Relaxed structures: F-43m GaN(100) on Pa-3 MgSe2(100)

4 cells of GaN(100) on 1 of MgSe2(100), with [01-1] along [010]; the film is strained by +1.3% and +1.3% in the plane and −1.4% along its normal. The learned potential PET-MAD placed the film on the substrate, for up to three pairs of terminations. DFT then relaxed up to 6 Å on each side of the interface, with the rest of the substrate held and the rest of the film rigid, and the same atoms of each slab alone.

The interface (36 Ga, 12 Mg, 36 N and 24 Se atoms), relaxed in r2SCAN+rVV10:
108
Lattice="6.4411 0 0 0 6.4411 0 0 0 51.84" pbc="T T F"
Se 5.731 0.814 6.638
Se 3.928 4.031 6.633
Mg 3.337 0.027 7.564
Mg 6.322 3.251 7.564
Se 2.534 2.607 7.955
Se 0.686 5.831 7.958
Se 5.732 2.509 9.988
Se 3.929 5.727 9.99
Mg 3.185 3.2 10.581
Mg 0.034 6.424 10.584
Se 2.534 0.686 11.309
Se 0.686 3.907 11.309
Se 5.755 0.686 13.157
Se 3.907 3.907 13.157
Mg 3.22 0 13.843
Mg 0 3.22 13.843
Se 2.534 2.534 14.529
Se 0.686 5.755 14.529
Se 5.755 2.534 16.378
Se 3.907 5.755 16.378
Mg 0 0 17.064
Mg 3.22 3.22 17.064
Se 2.534 0.686 17.75
Se 0.686 3.907 17.75
Se 5.742 0.671 19.597
Se 3.917 3.892 19.597
Mg 6.429 3.216 20.297
Mg 3.229 6.436 20.297
Se 2.516 2.521 20.949
Se 0.7 5.742 20.951
Se 5.985 2.478 22.821
Se 3.67 5.699 22.822
Mg 6.111 0.054 23.266
Mg 3.544 3.274 23.265
Se 3.204 1.066 24.716
Se 0.007 4.287 24.716
N 3.215 3.197 25.316
N 6.435 6.416 25.318
Ga 1.499 0.333 26.363
Ga 4.928 0.346 26.368
Ga 1.71 3.553 26.362
Ga 4.721 3.566 26.367
N 1.561 1.943 27.485
N 4.871 1.953 27.487
N 1.645 5.163 27.485
N 4.78 5.172 27.487
Ga 3.214 1.937 28.565
Ga 6.437 1.946 28.616
Ga 3.211 5.168 28.614
Ga 6.435 5.158 28.566
N 3.214 0.343 29.694
N 6.434 0.319 29.695
N 3.215 3.539 29.692
N 6.434 3.564 29.695
Ga 1.603 0.328 30.797
Ga 4.825 0.327 30.797
Ga 1.605 3.548 30.797
Ga 4.823 3.548 30.797
N 1.603 1.937 31.899
N 4.824 1.937 31.899
N 1.603 5.158 31.899
N 4.824 5.158 31.899
Ga 3.214 1.937 33.008
Ga 6.434 1.937 33.008
Ga 3.214 5.158 33.008
Ga 6.434 5.158 33.008
N 3.214 0.327 34.117
N 6.434 0.327 34.117
N 3.214 3.547 34.117
N 6.434 3.547 34.117
Ga 1.603 0.327 35.225
Ga 4.824 0.327 35.225
Ga 1.603 3.547 35.225
Ga 4.824 3.547 35.225
N 1.603 1.937 36.334
N 4.824 1.937 36.334
N 1.603 5.158 36.334
N 4.824 5.158 36.334
Ga 3.214 1.937 37.443
Ga 6.434 1.937 37.443
Ga 3.214 5.158 37.443
Ga 6.434 5.158 37.443
N 3.214 0.327 38.551
N 6.434 0.327 38.551
N 3.214 3.547 38.551
N 6.434 3.547 38.551
Ga 1.603 0.327 39.66
Ga 4.824 0.327 39.66
Ga 1.603 3.547 39.66
Ga 4.824 3.547 39.66
N 1.605 1.937 40.764
N 4.821 1.938 40.781
N 1.6 5.158 40.781
N 4.825 5.157 40.764
Ga 0.011 1.938 41.864
Ga 3.195 1.937 41.872
Ga 3.231 5.159 41.864
Ga 6.415 5.157 41.872
N 3.215 0.322 42.987
N 6.435 0.333 42.987
N 6.436 3.543 42.987
N 3.215 3.554 42.987
Ga 1.609 0.052 44.068
Ga 4.83 0.603 44.072
Ga 4.83 3.273 44.068
Ga 1.609 3.824 44.072
N 4.77 1.94 45.273
N 1.549 5.16 45.273

The strained slab of F-43m GaN(100) alone (36 Ga and 36 N atoms), relaxed in r2SCAN+rVV10:
72
Lattice="6.4411 0 0 0 6.4411 0 0 0 33.6" pbc="T T F"
N 6.429 0.431 6.757
N 3.208 3.636 6.756
Ga 1.318 0.265 7.948
Ga 5.098 0.265 7.947
Ga 1.878 3.483 7.948
Ga 4.539 3.483 7.949
N 1.609 1.88 9.046
N 4.806 1.88 9.046
N 1.586 5.101 9.043
N 4.83 5.101 9.044
Ga 6.428 1.9 10.143
Ga 3.208 5.12 10.142
Ga 3.208 1.869 10.161
Ga 6.428 5.089 10.16
N 3.208 0.27 11.265
N 6.428 0.278 11.255
N 3.208 3.499 11.256
N 6.428 3.491 11.265
Ga 1.592 0.274 12.361
Ga 4.824 0.274 12.361
Ga 1.603 3.495 12.361
Ga 4.812 3.495 12.361
N 1.598 1.885 13.466
N 4.818 1.885 13.466
N 1.598 5.105 13.466
N 4.818 5.105 13.466
Ga 3.208 1.885 14.575
Ga 6.428 1.885 14.575
Ga 3.208 5.105 14.575
Ga 6.428 5.105 14.575
N 3.208 0.274 15.683
N 6.428 0.274 15.683
N 3.208 3.495 15.683
N 6.428 3.495 15.683
Ga 1.598 0.274 16.792
Ga 4.818 0.274 16.792
Ga 1.598 3.495 16.792
Ga 4.818 3.495 16.792
N 1.598 1.885 17.901
N 4.818 1.885 17.901
N 1.598 5.105 17.901
N 4.818 5.105 17.901
Ga 3.208 1.885 19.009
Ga 6.428 1.885 19.009
Ga 3.208 5.105 19.009
Ga 6.428 5.105 19.009
N 3.208 0.274 20.118
N 6.428 0.274 20.118
N 3.208 3.495 20.118
N 6.428 3.495 20.118
Ga 1.598 0.274 21.226
Ga 4.818 0.274 21.226
Ga 1.598 3.495 21.226
Ga 4.818 3.495 21.226
N 1.599 1.884 22.331
N 4.815 1.885 22.347
N 1.594 5.106 22.347
N 4.819 5.105 22.331
Ga 0.005 1.886 23.431
Ga 3.189 1.885 23.438
Ga 3.225 5.106 23.431
Ga 6.409 5.105 23.438
N 3.209 0.27 24.553
N 6.429 0.281 24.553
N 3.209 3.501 24.553
N 6.43 3.491 24.553
Ga 1.604 0 25.634
Ga 4.824 0.551 25.639
Ga 4.824 3.22 25.634
Ga 1.604 3.772 25.639
N 4.764 1.887 26.84
N 1.544 5.108 26.84

The interface (36 Ga, 12 Mg, 36 N and 24 Se atoms), relaxed in r2SCAN+rVV10:
108
Lattice="6.4411 0 0 0 6.4411 0 0 0 51.2" pbc="T T F"
Se 5.731 0.814 6.608
Se 3.928 4.031 6.604
Mg 3.337 0.027 7.535
Mg 6.322 3.251 7.535
Se 2.534 2.607 7.925
Se 0.686 5.831 7.928
Se 5.732 2.509 9.959
Se 3.929 5.727 9.96
Mg 3.185 3.2 10.551
Mg 0.034 6.424 10.555
Se 2.534 0.686 11.279
Se 0.686 3.907 11.279
Se 5.755 0.686 13.128
Se 3.907 3.907 13.128
Mg 3.22 0 13.814
Mg 0 3.22 13.814
Se 2.534 2.534 14.5
Se 0.686 5.755 14.5
Se 5.755 2.534 16.348
Se 3.907 5.755 16.348
Mg 0 0 17.034
Mg 3.22 3.22 17.034
Se 2.534 0.686 17.72
Se 0.686 3.907 17.72
Se 5.751 0.696 19.561
Se 3.909 3.917 19.561
Mg 3.248 0.007 20.282
Mg 6.412 3.228 20.281
Se 2.49 2.542 20.884
Se 0.728 5.763 20.885
Se 5.79 2.614 22.897
Se 3.867 5.835 22.898
Mg 6.317 0.179 23.196
Mg 3.34 3.399 23.197
Se 2.344 1.608 24.687
Se 0.87 4.828 24.687
Ga 6.185 2.777 25.361
Ga 3.47 5.997 25.361
N 1.416 2.252 26.262
N 1.798 5.473 26.262
N 4.737 2.548 26.435
N 4.918 5.768 26.435
Ga 1.504 0.69 27.443
Ga 1.709 3.911 27.443
Ga 4.813 0.925 27.457
Ga 4.841 4.146 27.457
N 3.141 0.808 28.531
N 0.072 4.029 28.531
N 6.417 0.802 28.591
N 3.237 4.022 28.591
Ga 0.007 2.429 29.661
Ga 3.205 2.404 29.666
Ga 0.008 5.624 29.667
Ga 3.206 5.649 29.661
N 1.605 2.418 30.781
N 4.828 2.411 30.757
N 1.608 5.638 30.781
N 4.826 5.632 30.757
Ga 1.606 0.805 31.872
Ga 4.827 0.805 31.872
Ga 1.606 4.025 31.872
Ga 4.827 4.025 31.872
N 3.217 0.805 32.98
N 6.437 0.805 32.98
N 3.217 4.025 32.98
N 6.437 4.025 32.98
Ga 3.217 2.415 34.089
Ga 6.437 2.415 34.089
Ga 3.217 5.635 34.089
Ga 6.437 5.635 34.089
N 1.606 2.415 35.198
N 4.827 2.415 35.198
N 1.606 5.635 35.198
N 4.827 5.635 35.198
Ga 1.606 0.805 36.306
Ga 4.827 0.805 36.306
Ga 1.606 4.025 36.306
Ga 4.827 4.025 36.306
N 3.217 0.805 37.415
N 6.437 0.805 37.415
N 3.217 4.025 37.415
N 6.437 4.025 37.415
Ga 3.217 2.415 38.524
Ga 6.437 2.415 38.524
Ga 3.217 5.635 38.524
Ga 6.437 5.635 38.524
N 1.606 2.415 39.632
N 4.827 2.415 39.632
N 1.606 5.635 39.632
N 4.827 5.635 39.632
Ga 1.608 0.805 40.735
Ga 4.828 0.805 40.734
Ga 1.607 4.026 40.734
Ga 4.828 4.026 40.735
N 3.224 0.804 41.84
N 6.433 0.804 41.84
N 0.003 4.024 41.84
N 3.213 4.024 41.84
Ga 3.218 2.414 42.953
Ga 6.439 2.415 42.953
Ga 3.219 5.636 42.953
Ga 6.439 5.634 42.953
N 4.829 2.35 44.065
N 1.608 2.479 44.064
N 1.608 5.571 44.065
N 4.829 5.7 44.064
Ga 1.606 0.805 44.611
Ga 4.827 4.026 44.611

The strained slab of F-43m GaN(100) alone (36 Ga and 36 N atoms), relaxed in r2SCAN+rVV10:
72
Lattice="6.4411 0 0 0 6.4411 0 0 0 32" pbc="T T F"
Ga 6.436 2.42 6.565
Ga 3.216 5.641 6.566
N 1.674 2.42 7.128
N 4.756 2.42 7.127
N 1.536 5.641 7.128
N 4.894 5.641 7.128
Ga 1.605 0.81 8.242
Ga 4.825 0.81 8.242
Ga 1.605 4.031 8.242
Ga 4.826 4.03 8.242
N 3.215 0.817 9.361
N 6.436 0.801 9.361
N 3.215 4.022 9.361
N 6.436 4.038 9.361
Ga 3.216 2.42 10.465
Ga 6.437 2.419 10.461
Ga 3.216 5.64 10.461
Ga 6.436 5.64 10.465
N 1.604 2.419 11.567
N 4.828 2.419 11.567
N 1.608 5.639 11.567
N 4.824 5.639 11.567
Ga 1.606 0.808 12.67
Ga 4.827 0.808 12.67
Ga 1.606 4.029 12.67
Ga 4.827 4.029 12.67
N 3.216 0.808 13.779
N 6.437 0.808 13.779
N 3.216 4.029 13.779
N 6.437 4.029 13.779
Ga 3.216 2.419 14.887
Ga 6.437 2.419 14.887
Ga 3.216 5.639 14.887
Ga 6.437 5.639 14.887
N 1.606 2.419 15.996
N 4.827 2.419 15.996
N 1.606 5.639 15.996
N 4.827 5.639 15.996
Ga 1.606 0.808 17.105
Ga 4.827 0.808 17.105
Ga 1.606 4.029 17.105
Ga 4.827 4.029 17.105
N 3.216 0.808 18.213
N 6.437 0.808 18.213
N 3.216 4.029 18.213
N 6.437 4.029 18.213
Ga 3.216 2.419 19.322
Ga 6.437 2.419 19.322
Ga 3.216 5.639 19.322
Ga 6.437 5.639 19.322
N 1.606 2.419 20.43
N 4.827 2.419 20.43
N 1.606 5.639 20.43
N 4.827 5.639 20.43
Ga 1.607 0.809 21.534
Ga 4.827 0.809 21.532
Ga 1.607 4.029 21.532
Ga 4.828 4.029 21.534
N 3.223 0.807 22.638
N 6.433 0.808 22.638
N 0.003 4.028 22.638
N 3.212 4.028 22.638
Ga 3.218 2.417 23.752
Ga 6.439 2.419 23.752
Ga 3.218 5.639 23.752
Ga 6.438 5.638 23.752
N 4.828 2.354 24.863
N 1.608 2.483 24.862
N 1.608 5.575 24.863
N 4.828 5.703 24.862
Ga 1.606 0.809 25.409
Ga 4.827 4.029 25.409
